Relaxed crystal structures

BaNb2O6 (P4), relaxed in r2SCAN:
{"group": "P4", "cell": {"a": 12.553, "c": 4.037}, "sites": [["Ba", "1a", 0, 0, 0.495], ["Ba", "4d", 0.1773, 0.6657, 0.5088], ["Nb", "2c", 0, 0.5, 0.0214], ["Nb", "4d", 0.0796, 0.2157, 0.0135], ["Nb", "4d", 0.4313, 0.7055, 0.0205], ["O", "4d", 0.3433, 0.0111, 0.9703], ["O", "4d", 0.155, 0.5016, 0.966], ["O", "4d", 0.1386, 0.072, 0.9747], ["O", "4d", 0.3506, 0.5732, 0.9662], ["O", "4d", 0.2833, 0.7833, 0.9785], ["O", "2c", 0, 0.5, 0.4749], ["O", "4d", 0.0747, 0.2098, 0.4748], ["O", "4d", 0.4226, 0.7088, 0.4708]]}

Ga3Nb3Si2O13 (P-62m), relaxed in r2SCAN:
{"group": "P-62m", "cell": {"a": 9.09, "c": 7.706}, "sites": [["Ga", "3f", 0.5716, 0, 0], ["Ga", "3g", 0.6669, 0, 0.5], ["Nb", "6i", 0.2417, 0, 0.2483], ["Si", "4h", "1/3", "2/3", 0.2898], ["O", "2d", "1/3", "2/3", 0.5], ["O", "3f", 0.2106, 0, 0], ["O", "3g", 0.2779, 0, 0.5], ["O", "6i", 0.8237, 0, 0.2884], ["O", "12l", 0.4856, 0.182, 0.2181]]}

GaNbO3 (R-3), relaxed in r2SCAN:
{"group": "R-3", "cell": {"a": 5.249, "c": 20.836}, "sites": [["Ga", "6c", 0, 0, 0.3881], ["Nb", "6c", 0, 0, 0.1568], ["O", "18f", 0.3298, 0.0283, 0.2186]]}

Nb2O5 (I41/amd), relaxed in r2SCAN:
{"group": "I4_1/amd", "origin": 2, "cell": {"a": 3.849, "c": 26.136}, "sites": [["Nb", "8e", 0, 0.25, 0.8023], ["O", "4a", 0, 0.75, 0.125], ["O", "8e", 0, 0.25, 0.0322], ["O", "8e", 0, 0.25, 0.1988]]}

BaNb6O16 (Amm2), relaxed in r2SCAN:
{"group": "Amm2", "cell": {"a": 3.876, "b": 10.348, "c": 15.129}, "sites": [["Ba", "2b", 0.5, 0, 0.399], ["Nb", "2a", 0, 0, -0.0095], ["Nb", "2a", 0, 0, 0.2025], ["Nb", "4d", 0, 0.3169, 0.068], ["Nb", "4d", 0, 0.1874, 0.8176], ["O", "4d", 0, 0.1226, 0.1048], ["O", "4d", 0, 0.1972, 0.9505], ["O", "2a", 0, 0, 0.856], ["O", "4d", 0, 0.1275, 0.3042], ["O", "4d", 0, 0.3505, 0.1869], ["O", "2a", 0, 0, 0.5214], ["O", "2b", 0.5, 0, -0.0033], ["O", "2b", 0.5, 0, 0.2148], ["O", "4e", 0.5, 0.3229, 0.0457], ["O", "4e", 0.5, 0.1891, 0.8146]]}

Nb2O5 (Pbam), relaxed in r2SCAN:
{"group": "Pbam", "cell": {"a": 6.219, "b": 7.349, "c": 3.774}, "sites": [["Nb", "4g", 0.2763, 0.1179, 0], ["O", "2a", 0, 0, 0], ["O", "4g", 0.6106, 0.1391, 0], ["O", "4h", 0.3022, 0.1599, 0.5]]}

Nb2O5 (P2/m), relaxed in r2SCAN:
{"group": "P2/m", "cell": {"a": 9.66, "b": 3.794, "c": 9.46, "beta": 98.61}, "sites": [["Nb", "2m", 0.0261, 0, 0.1696], ["Nb", "2m", 0.1737, 0, 0.5328], ["Nb", "2m", 0.3326, 0, 0.9333], ["Nb", "2m", 0.424, 0, 0.3312], ["O", "2m", 0.0042, 0, 0.3777], ["O", "2m", 0.1313, 0, 0.0057], ["O", "2m", 0.2339, 0, 0.7496], ["O", "2m", 0.2266, 0, 0.2817], ["O", "2m", 0.3818, 0, 0.5352], ["O", "2m", 0.4838, 0, 0.1325], ["O", "2n", -0.0041, 0.5, 0.1747], ["O", "2n", 0.1793, 0.5, 0.5083], ["O", "2n", 0.3263, 0.5, 0.9706], ["O", "2n", 0.4491, 0.5, 0.323]]}
